Relaxed structures from a DFT study of a Ge dangling bond (backed by three Ge) near the interface of Al2O3 on Ge(001)

They can include metastable forms and reference structures, such as a clean host or a free molecule. Learned potentials proposed many of the starting structures, and made any amorphous part.

A reaction's end (Al52FGe96H4O90, net moment 1 μB), relaxed in r2SCAN:
243
Lattice="11.3521 0 0 0 11.3521 0 0.9681 0.4424 29.8057" pbc="T T T"
O 8.524 8.744 0.085
Ge 5.017 10.561 0.417
Ge 2.073 1.958 0.519
Ge 4.408 4.229 0.475
Ge 7.484 1.412 0.684
Ge 10.595 4.866 0.72
Ge 1.077 6.529 0.807
Ge 7.462 7.438 0.822
Ge 9.884 9.703 0.87
Ge 3.355 0.307 1.89
Ge 5.981 2.926 1.916
Ge 0.3 3.024 1.91
Ge 3.079 5.726 1.954
Ge 5.828 8.785 1.972
Ge 8.848 5.841 2.091
Ge 0.243 8.459 2.069
Ge 8.775 0.051 2.191
Ge 1.758 10.104 3.214
Ge 4.469 7.238 3.327
Ge 10.291 1.538 3.38
Ge 7.346 4.397 3.367
Ge 4.639 1.582 3.496
Ge 1.758 4.292 3.46
Ge 7.329 9.988 3.537
Ge 10.184 7.218 3.615
Ge 0.363 0.112 4.774
Ge 8.807 2.955 4.779
Ge 5.933 5.836 4.78
Ge 3.082 8.66 4.759
Ge 5.974 0.111 4.915
Ge 3.158 2.925 4.904
Ge 0.309 5.728 4.868
Ge 8.765 8.631 4.972
Ge 1.696 7.218 6.233
Ge 4.511 10.021 6.244
Ge 1.737 1.488 6.282
Ge 7.422 1.542 6.266
Ge 10.223 4.332 6.257
Ge 4.559 4.403 6.252
Ge 7.338 7.183 6.303
Ge 10.251 10.085 6.251
Ge 8.835 0.132 7.695
Ge 0.291 2.917 7.677
Ge 5.976 2.961 7.665
Ge 3.123 5.803 7.665
Ge 8.797 5.753 7.667
Ge 0.272 8.619 7.668
Ge 5.928 8.629 7.693
Ge 3.125 11.41 7.699
Ge 4.577 1.488 9.078
Ge 10.237 1.537 9.127
Ge 1.723 4.344 9.092
Ge 7.395 4.353 9.093
Ge 4.509 7.215 9.097
Ge 10.207 7.174 9.09
Ge 1.678 10.022 9.1
Ge 7.385 10.049 9.097
Ge 3.126 2.856 10.504
Ge 8.8 2.949 10.528
Ge 5.955 5.787 10.46
Ge 11.659 5.771 10.519
Ge 3.061 8.595 10.513
Ge 8.784 8.602 10.515
Ge 11.608 11.426 10.528
Ge 6.007 11.484 10.566
Ge 4.59 4.299 11.832
Ge 10.234 4.338 11.937
Ge 7.332 7.178 11.918
Ge 4.51 10.02 11.874
Ge 10.251 9.96 11.935
Ge 1.693 1.454 11.978
Ge 7.463 1.552 12.029
Ge 1.618 7.252 11.977
Ge 3.113 5.683 13.151
Ge 8.83 5.822 13.313
Ge 5.891 8.641 13.326
Ge 11.58 2.835 13.401
Ge 6.075 3.095 13.407
Ge 8.822 11.341 13.407
Ge 3.156 11.392 13.408
Ge 0.479 8.909 13.507
Ge 1.655 4.396 14.623
Ge 4.467 7.041 14.618
Ge 10.117 7.468 14.573
Ge 4.591 1.635 14.731
Ge 7.039 10.285 14.744
Ge 7.633 4.383 14.912
Ge 10.418 1.251 14.962
Ge 2.523 10.384 15.568
Ge 11.485 5.899 15.794
Ge 8.427 8.757 15.991
Ge 3.005 2.954 16.103
Ge 6.288 6.1 16.083
Ge 2.772 8.006 16.138
Ge 8.647 2.408 16.198
H 3.892 10.797 16.199
Ge 6.319 1.513 16.491
Ge 0.827 0.4 16.672
O 7.299 7.488 16.707
O 1.246 7.018 16.787
H 10.826 5.098 16.933
O 1.744 2.026 17.152
O 9.044 9.669 17.332
O 6.179 3.172 17.357
O 3.769 7.82 17.517
O 3.544 3.649 17.659
O 5.879 5.899 17.819
O 8.853 2.508 18.038
O 5.989 9.406 18.067
O 11.619 11.021 18.126
O 6.353 0.913 18.254
F 2.85 10.114 18.256
Al 5.176 4.331 18.427
Al 6.497 7.647 18.546
Al 1.858 3.238 18.636
Al 1.007 6.745 18.59
Al 4.234 9.085 18.661
Al 7.177 2.477 18.846
O 1.718 5.129 18.856
O 11.45 3.12 19.045
Al 8.79 9.474 19.039
Al 6.176 10.76 19.195
O 10.744 6.221 19.337
O 8.131 7.828 19.326
O 1.407 8.241 19.286
Al 0.638 9.798 19.389
Al 9.951 2.222 19.579
O 6.484 3.824 19.71
O 5.076 7.847 19.7
O 10.323 9.15 19.832
O 4.363 4.874 19.87
O 4.569 10.524 19.904
O 7.778 10.618 19.93
Al 11.184 4.612 20.091
O 8.021 1.869 20.291
O 2.539 3.067 20.268
Al 2.721 4.996 20.408
Al 9.869 7.459 20.363
O 10.303 0.747 20.523
O 9.733 3.745 20.682
O 1.48 10.77 20.714
Al 3.255 10.613 21.09
Al 5.627 4.461 21.16
O 3.012 6.606 21.212
O 1.057 5.027 21.319
Al 4.586 7.572 21.366
Al 8.224 11.665 21.431
Al 11.626 0.461 21.635
Al 8.372 3.095 21.58
O 5.71 6.154 21.702
O 8.795 6.983 21.77
O 11.175 7.398 21.755
Al 2.762 2.422 21.911
O 3.569 0.75 22.04
Al 1.422 6.676 21.976
O 3.559 9.086 21.998
O 4.575 3.354 22.088
O 6.248 8.529 22.178
O 6.508 11.58 22.182
O 1.004 1.902 22.337
O 7.254 4.21 22.315
Al 7.108 7.018 22.288
O 8.819 1.678 22.537
O 8.556 10.255 22.631
Al 5.051 0.659 23.061
Al 10.024 7.096 23.072
Al 6.783 9.916 23.135
O 11.297 10.892 23.141
O 2.588 3.286 23.529
O 1.703 6.759 23.645
Al 4.312 3.492 23.84
Al 3.875 9.128 23.758
O 7.471 6.454 23.941
Al 9.781 10.243 23.934
O 5.121 10.422 23.888
Al 0.911 2.696 24.059
Al 7.137 4.6 24.09
O 10.384 5.774 24.231
O 10.009 8.449 24.191
Al 8.876 1.833 24.252
O 4.861 1.871 24.332
O 10.306 2.885 24.426
O 4.441 7.628 24.358
O 5.335 4.811 24.524
O 7.399 2.777 24.561
Al 1.058 10.919 24.55
Al 12.122 5.929 24.748
O 2.593 10.028 24.652
O 7.149 9.135 24.854
O 9.027 11.563 24.964
O 1.323 1.237 25.066
O 0.867 4.243 25.2
Al 9.947 4.388 25.398
Al 4.902 6.376 25.424
Al 7.663 7.485 25.375
O 11.235 10.068 25.584
O 8.17 4.72 25.679
Al 10.729 8.265 25.949
Al 5.178 1.482 26.062
O 6.585 0.393 26.188
O 12.008 6.971 26.175
Al 7.314 3.246 26.324
Al 6.423 9.987 26.28
O 9.057 7.643 26.424
Al 3.25 10.149 26.368
O 3.732 0.582 26.467
O 6.346 6.898 26.459
O 2.775 3.095 26.658
O 3.776 5.884 26.704
Al 8.405 11.681 26.714
Al 2.133 1.438 26.763
O 5.663 2.999 26.823
O 8.513 2.149 26.925
Al 0.923 3.836 26.974
O 2.766 8.506 26.97
O 4.884 9.605 26.975
O 10.457 4.046 27.062
O 1.705 10.969 27.238
Al 2.151 6.831 27.274
O 7.921 9.972 27.334
Al 11.276 10.577 27.428
O 11.952 2.165 27.51
Al 3.49 4.346 27.6
O 9.996 11.746 27.561
O 10.719 8.918 27.666
Al 10.148 2.271 27.768
O 1.798 5.082 27.879
Al 8.987 8.675 27.949
Al 6.4 6.825 28.268
Al 3.889 8.616 28.438
O 6.248 5.189 28.871
O 8.005 7.457 28.895
H 5.55 10.526 28.864
O 2.628 1.352 28.993
O 2.556 7.323 28.978
Al 2.14 11.035 29.003
O 5.254 7.784 29.073
H 10.976 5.033 29.156
O 11.773 10.803 29.314
O 9.623 2.583 29.443
O 3.973 3.763 29.363
O 3.3 9.913 29.474
O 7.32 0.736 29.677

A reaction's end (Al52FGe96H4O90, net moment 1 μB), relaxed in r2SCAN:
243
Lattice="11.3521 0 0 0 11.3521 0 0.9681 0.4424 29.8057" pbc="T T T"
O 8.555 8.752 0.087
Ge 5.031 10.587 0.45
Ge 2.085 1.977 0.507
Ge 4.409 4.233 0.489
Ge 7.509 1.425 0.71
Ge 10.6 4.882 0.728
Ge 1.082 6.545 0.808
Ge 7.475 7.463 0.84
Ge 9.91 9.728 0.87
Ge 3.356 0.333 1.904
Ge 5.987 2.934 1.932
Ge 0.304 3.033 1.909
Ge 3.083 5.739 1.96
Ge 5.841 8.805 1.995
Ge 8.854 5.855 2.103
Ge 0.256 8.476 2.079
Ge 8.786 0.055 2.215
Ge 1.764 10.126 3.23
Ge 4.475 7.252 3.339
Ge 10.297 1.553 3.394
Ge 7.347 4.412 3.381
Ge 4.641 1.595 3.517
Ge 1.759 4.302 3.467
Ge 10.191 7.232 3.624
Ge 7.339 9.996 3.565
Ge 0.365 0.13 4.795
Ge 8.805 2.966 4.793
Ge 5.934 5.847 4.796
Ge 3.087 8.676 4.771
Ge 5.975 0.119 4.935
Ge 3.156 2.942 4.921
Ge 0.312 5.738 4.881
Ge 8.772 8.631 4.995
Ge 1.699 7.238 6.242
Ge 1.733 1.509 6.308
Ge 7.416 1.555 6.283
Ge 10.213 4.348 6.272
Ge 4.554 4.422 6.27
Ge 7.341 7.186 6.328
Ge 4.509 10.032 6.272
Ge 10.251 10.094 6.268
Ge 8.826 0.133 7.709
Ge 0.273 2.935 7.703
Ge 5.966 2.972 7.678
Ge 3.119 5.825 7.682
Ge 8.793 5.755 7.704
Ge 0.279 8.631 7.681
Ge 5.925 8.629 7.717
Ge 3.122 11.429 7.729
Ge 4.55 1.534 9.107
Ge 10.214 1.538 9.141
Ge 1.701 4.384 9.1
Ge 7.374 4.355 9.122
Ge 4.515 7.217 9.136
Ge 10.206 7.202 9.106
Ge 1.657 10.047 9.128
Ge 7.371 10.053 9.12
Ge 3.053 2.872 10.527
Ge 5.953 5.781 10.518
Ge 3.082 8.639 10.534
Ge 8.774 8.599 10.539
Ge 8.763 2.919 10.553
Ge 11.632 5.789 10.55
Ge 5.982 11.499 10.57
Ge 11.645 11.495 10.57
Ge 4.543 4.293 11.855
Ge 10.218 4.304 11.924
Ge 4.54 10.031 11.913
Ge 10.17 10.071 11.926
Ge 1.687 7.24 11.981
Ge 7.372 7.154 11.969
Ge 1.796 1.383 12.063
Ge 7.41 1.522 12.066
Ge 3.156 5.719 13.24
Ge 11.582 2.804 13.338
Ge 5.943 2.992 13.409
Ge 8.783 5.688 13.352
Ge 5.938 8.632 13.359
Ge 11.594 8.72 13.369
Ge 8.817 11.4 13.498
Ge 3.587 10.965 13.989
Ge 1.663 4.326 14.571
Ge 4.463 7.157 14.7
Ge 10.123 7.264 14.655
H 4.498 9.984 14.833
Ge 7.47 4.244 14.897
Ge 7.193 10.139 14.901
Ge 10.263 1.472 14.99
Ge 4.69 1.557 14.981
Ge 1.577 10.034 15.02
Ge 11.602 5.797 15.846
Ge 2.912 2.816 16.018
Ge 6.259 6.053 16.008
Ge 8.554 8.539 16.06
Ge 8.333 2.299 16.23
Ge 2.69 8.166 16.173
Ge 0.561 0.38 16.592
Ge 6.296 0.582 16.581
O 7.486 7.187 16.71
O 1.358 6.928 16.821
H 10.894 5.037 16.978
O 1.684 1.885 17.079
F 4.746 10.734 17.147
O 9.237 9.381 17.405
O 3.348 3.666 17.538
O 6.114 3.335 17.558
O 3.525 8.501 17.611
O 5.629 5.981 17.706
O 8.815 2.639 17.946
O 6.574 9.208 18.126
O 11.613 11.055 18.144
Al 4.911 4.384 18.187
O 6.352 0.91 18.411
Al 4.795 9.346 18.427
Al 1.783 3.186 18.581
Al 0.971 6.747 18.619
Al 6.572 7.425 18.566
Al 7.138 2.572 18.784
O 1.698 5.11 18.853
O 11.411 3.069 19.043
Al 8.423 9.319 18.995
O 1.219 8.334 19.163
O 10.743 6.185 19.376
O 8.139 7.546 19.403
Al 11.677 9.782 19.41
Al 9.88 2.217 19.571
O 5.122 7.89 19.567
O 4.419 4.741 19.799
O 4.48 10.555 19.755
O 10.072 9.135 19.895
Al 6.144 11.27 19.916
O 8.166 1.775 20.086
O 6.82 3.735 20.11
Al 11.148 4.569 20.113
O 7.758 10.553 20.069
O 2.523 3.009 20.199
Al 2.728 4.914 20.349
Al 9.781 7.407 20.359
O 10.262 0.701 20.612
O 9.685 3.738 20.67
O 1.393 10.716 20.667
Al 3.165 10.555 20.989
O 2.964 6.582 21.054
Al 5.614 4.455 21.172
Al 4.527 7.558 21.179
Al 8.431 0.375 21.316
O 1.073 4.934 21.319
Al 8.112 3.211 21.357
O 6.23 0.614 21.541
Al 11.643 0.44 21.641
O 5.62 6.172 21.631
O 8.791 6.939 21.842
O 11.194 7.364 21.767
Al 2.698 2.418 21.88
O 3.59 9.063 21.913
O 3.462 0.712 21.954
Al 1.42 6.587 21.952
O 4.491 3.39 22.063
O 6.336 8.474 22.173
O 0.961 1.908 22.317
Al 7.08 6.893 22.296
O 8.569 1.805 22.45
O 7.233 4.345 22.436
O 8.428 10.439 22.734
Al 5.041 0.752 22.831
Al 10.037 7.12 23.083
O 11.292 10.892 23.144
Al 6.857 9.715 23.255
O 2.55 3.255 23.525
O 1.794 6.64 23.607
O 5.265 10.506 23.626
Al 3.96 9.192 23.665
Al 4.268 3.508 23.828
Al 0.869 2.7 24.046
O 7.383 6.471 24.009
Al 9.773 10.312 23.973
Al 8.82 1.901 24.148
O 4.89 1.869 24.216
Al 7.105 4.615 24.174
O 9.97 8.503 24.182
O 10.39 5.826 24.27
O 10.275 2.91 24.376
O 4.489 7.749 24.412
O 5.273 4.834 24.537
Al 1.092 10.926 24.532
O 7.376 2.795 24.647
O 2.672 10.074 24.591
Al 12.143 5.931 24.739
O 7.142 9.113 24.95
O 9.057 11.668 24.963
O 1.305 1.245 25.054
O 0.832 4.242 25.197
Al 9.955 4.398 25.397
Al 4.897 6.425 25.422
Al 7.665 7.448 25.443
O 11.263 10.081 25.569
O 8.175 4.744 25.732
Al 10.736 8.284 25.945
Al 5.208 1.496 25.966
O 12.039 7.009 26.141
O 6.605 0.398 26.167
Al 3.282 10.16 26.343
O 3.753 0.605 26.388
Al 7.316 3.267 26.398
Al 6.464 10.008 26.378
O 6.336 6.899 26.509
O 9.076 7.66 26.452
O 2.777 3.119 26.621
Al 2.155 1.456 26.734
O 3.773 5.917 26.699
Al 8.428 11.744 26.713
O 5.63 3.009 26.794
Al 0.932 3.842 26.971
O 2.785 8.531 26.963
O 4.901 9.643 27.006
O 8.475 2.176 27.067
O 10.461 4.035 27.063
O 1.741 10.986 27.223
Al 2.165 6.852 27.265
O 7.97 10.021 27.372
Al 11.307 10.604 27.415
O 10.033 0.427 27.531
O 11.982 2.177 27.523
Al 3.507 4.357 27.572
O 10.748 8.946 27.658
Al 10.169 2.287 27.801
O 1.806 5.098 27.861
Al 9.022 8.703 27.98
Al 6.399 6.84 28.308
Al 3.884 8.637 28.452
O 6.273 5.199 28.9
O 8.005 7.493 28.912
H 5.556 10.546 28.902
O 2.678 1.367 28.973
O 2.54 7.353 28.974
Al 2.161 11.059 28.995
O 5.241 7.797 29.096
H 10.986 5.057 29.159
O 11.791 10.834 29.306
O 3.98 3.786 29.353
O 9.695 2.569 29.5
O 3.3 9.93 29.493
O 7.339 0.751 29.703

A reaction's end (Al52FGe96H4O90, net moment 1 μB), relaxed in r2SCAN:
243
Lattice="11.3521 0 0 0 11.3521 0 0.9681 0.4424 29.8057" pbc="T T T"
O 8.524 8.768 0.085
Ge 5.031 10.576 0.436
Ge 2.073 1.967 0.513
Ge 4.405 4.237 0.475
Ge 7.496 1.425 0.703
Ge 10.6 4.878 0.731
Ge 1.078 6.543 0.811
Ge 7.468 7.459 0.833
Ge 9.887 9.724 0.875
Ge 3.361 0.324 1.891
Ge 5.985 2.941 1.914
Ge 0.307 3.034 1.913
Ge 3.086 5.743 1.95
Ge 5.84 8.803 1.99
Ge 8.856 5.859 2.098
Ge 0.249 8.477 2.068
Ge 8.783 0.065 2.206
Ge 1.767 10.122 3.219
Ge 4.477 7.251 3.334
Ge 10.301 1.554 3.39
Ge 7.352 4.411 3.37
Ge 4.651 1.595 3.498
Ge 1.773 4.304 3.459
Ge 10.2 7.232 3.62
Ge 7.348 9.996 3.552
Ge 0.378 0.133 4.78
Ge 8.817 2.973 4.782
Ge 5.944 5.85 4.783
Ge 3.094 8.679 4.763
Ge 5.995 0.129 4.913
Ge 3.175 2.942 4.901
Ge 0.329 5.743 4.867
Ge 8.784 8.639 4.979
Ge 1.713 7.235 6.239
Ge 4.533 10.045 6.242
Ge 1.752 1.515 6.287
Ge 7.437 1.559 6.275
Ge 4.571 4.419 6.256
Ge 10.236 4.352 6.256
Ge 7.357 7.19 6.308
Ge 10.269 10.099 6.253
Ge 8.857 0.144 7.695
Ge 0.303 2.944 7.677
Ge 5.994 2.983 7.665
Ge 3.141 5.82 7.668
Ge 8.818 5.766 7.674
Ge 0.289 8.635 7.667
Ge 5.947 8.644 7.681
Ge 3.156 11.443 7.692
Ge 4.585 1.531 9.088
Ge 10.266 1.543 9.125
Ge 1.725 4.38 9.101
Ge 7.425 4.357 9.1
Ge 4.552 7.221 9.095
Ge 10.226 7.196 9.099
Ge 1.722 10.034 9.078
Ge 7.403 10.054 9.091
Ge 3.134 2.915 10.509
Ge 8.83 2.944 10.527
Ge 6.004 5.805 10.462
Ge 11.655 5.795 10.542
Ge 3.106 8.61 10.49
Ge 8.793 8.605 10.518
Ge 0.351 11.47 10.5
Ge 6.021 11.496 10.532
Ge 4.576 4.392 11.83
Ge 4.519 10.052 11.85
Ge 10.249 10.063 11.855
Ge 1.719 1.511 11.998
Ge 7.445 1.556 12
Ge 10.248 4.332 11.953
Ge 1.709 7.248 11.974
Ge 7.364 7.181 11.965
Ge 5.979 3.05 13.322
Ge 3.123 5.701 13.259
Ge 5.871 8.643 13.29
Ge 11.655 2.929 13.433
Ge 8.815 5.731 13.359
Ge 11.62 8.728 13.355
Ge 3.178 11.405 13.382
Ge 8.927 11.443 13.359
Ge 7.392 10.004 14.616
Ge 4.798 1.393 14.677
Ge 4.488 7.136 14.695
Ge 10.253 7.204 14.699
Ge 1.991 4.129 14.76
Ge 7.492 4.246 14.873
Ge 1.698 10.088 14.9
Ge 10.327 1.438 14.964
Ge 11.858 5.754 15.8
Ge 6.627 0.479 16.032
Ge 6.269 6.029 15.983
Ge 8.618 8.487 16.025
Ge 2.793 8.269 16.124
Ge 8.394 2.312 16.169
Ge 3.295 2.282 16.384
Ge 0.614 0.335 16.564
O 7.445 7.222 16.7
O 1.495 7.022 16.813
H 11.076 5.136 16.983
O 1.602 1.897 17.074
O 9.101 9.461 17.366
F 3.89 0.921 17.525
O 3.529 9.074 17.452
O 6.09 3.248 17.564
O 3.384 3.572 17.622
O 5.636 5.935 17.688
O 8.731 2.493 17.944
O 11.63 10.956 18.087
Al 4.932 4.342 18.226
O 6.425 9.201 18.187
H 5.088 1.157 18.543
Al 6.557 7.39 18.527
Al 1.753 3.195 18.558
Al 0.971 6.739 18.578
Al 4.724 9.183 18.657
O 1.718 5.117 18.825
Al 7.067 2.541 18.856
O 11.372 3.089 19.011
Al 8.385 9.34 18.982
O 5.889 1.159 19.113
O 1.267 8.298 19.2
O 10.727 6.192 19.338
O 8.105 7.569 19.378
Al 11.694 9.747 19.39
Al 9.851 2.217 19.547
O 5.026 7.71 19.581
O 4.43 4.732 19.834
O 10.062 9.13 19.837
O 4.435 10.429 19.889
O 8.14 1.757 20.13
O 6.859 3.799 20.107
Al 11.116 4.575 20.091
O 7.729 10.579 20.069
O 2.485 3.012 20.204
Al 6.066 11.149 20.216
Al 2.719 4.901 20.344
Al 9.762 7.411 20.34
O 10.276 0.697 20.584
O 9.672 3.728 20.659
O 1.354 10.686 20.686
O 2.951 6.542 21.099
Al 3.088 10.496 21.081
Al 5.634 4.448 21.207
Al 8.551 0.341 21.316
O 1.035 4.938 21.289
Al 4.496 7.51 21.268
Al 8.118 3.203 21.372
Al 11.632 0.432 21.657
O 5.619 6.161 21.704
O 11.146 7.352 21.732
O 8.746 6.979 21.825
Al 2.687 2.416 21.877
Al 1.376 6.582 21.934
O 6.215 11.545 21.934
O 3.426 0.676 22.001
O 3.51 9.008 21.989
O 4.512 3.342 22.075
O 6.253 8.538 22.123
O 0.948 1.903 22.317
Al 7.048 6.979 22.316
O 8.573 1.774 22.454
O 7.219 4.294 22.454
O 8.487 10.395 22.687
Al 4.891 0.634 23.043
Al 10.005 7.111 23.07
Al 6.763 9.886 23.133
O 11.263 10.896 23.156
O 2.534 3.268 23.506
O 1.71 6.682 23.595
Al 4.254 3.495 23.833
Al 3.85 9.099 23.752
O 5.104 10.413 23.849
Al 0.851 2.702 24.046
O 7.367 6.482 23.997
Al 9.743 10.285 23.991
Al 8.786 1.887 24.161
Al 7.089 4.614 24.176
O 9.974 8.478 24.179
O 4.809 1.858 24.3
O 10.353 5.803 24.251
O 10.247 2.898 24.381
O 4.429 7.633 24.384
O 5.266 4.803 24.553
O 2.575 10.031 24.634
Al 1.032 10.925 24.564
O 7.336 2.777 24.65
Al 12.101 5.93 24.736
O 7.128 9.165 24.858
O 9 11.65 24.962
O 1.288 1.247 25.053
O 0.82 4.239 25.187
Al 9.916 4.39 25.391
Al 4.888 6.38 25.445
Al 7.628 7.513 25.399
O 11.185 10.089 25.579
O 8.143 4.731 25.725
Al 10.704 8.272 25.947
Al 5.153 1.505 26.047
O 12.006 6.994 26.149
O 6.558 0.417 26.186
Al 6.414 10.016 26.301
O 3.709 0.591 26.438
Al 7.281 3.261 26.398
O 9.033 7.673 26.429
Al 3.238 10.154 26.364
O 6.323 6.924 26.487
O 2.755 3.105 26.625
Al 2.112 1.451 26.75
O 3.765 5.896 26.723
Al 8.383 11.736 26.72
O 5.599 3.023 26.838
Al 0.904 3.841 26.965
O 2.757 8.513 26.961
O 4.872 9.622 26.973
O 8.447 2.175 27.06
O 10.436 4.039 27.052
O 1.686 10.977 27.221
Al 2.142 6.834 27.272
O 7.917 10.008 27.332
Al 11.256 10.595 27.434
O 9.986 0.42 27.544
O 11.944 2.175 27.513
Al 3.49 4.337 27.585
O 10.711 8.93 27.663
Al 10.135 2.286 27.796
O 1.784 5.085 27.861
Al 8.977 8.705 27.961
Al 6.389 6.845 28.291
Al 3.871 8.624 28.44
O 6.257 5.201 28.876
O 7.993 7.489 28.905
H 5.556 10.528 28.89
O 2.631 1.367 28.978
O 2.535 7.338 28.973
Al 2.128 11.054 28.992
O 5.233 7.798 29.087
H 10.986 5.053 29.163
O 11.761 10.825 29.305
O 3.966 3.776 29.357
O 9.676 2.58 29.492
O 3.283 9.93 29.461
O 7.336 0.744 29.689
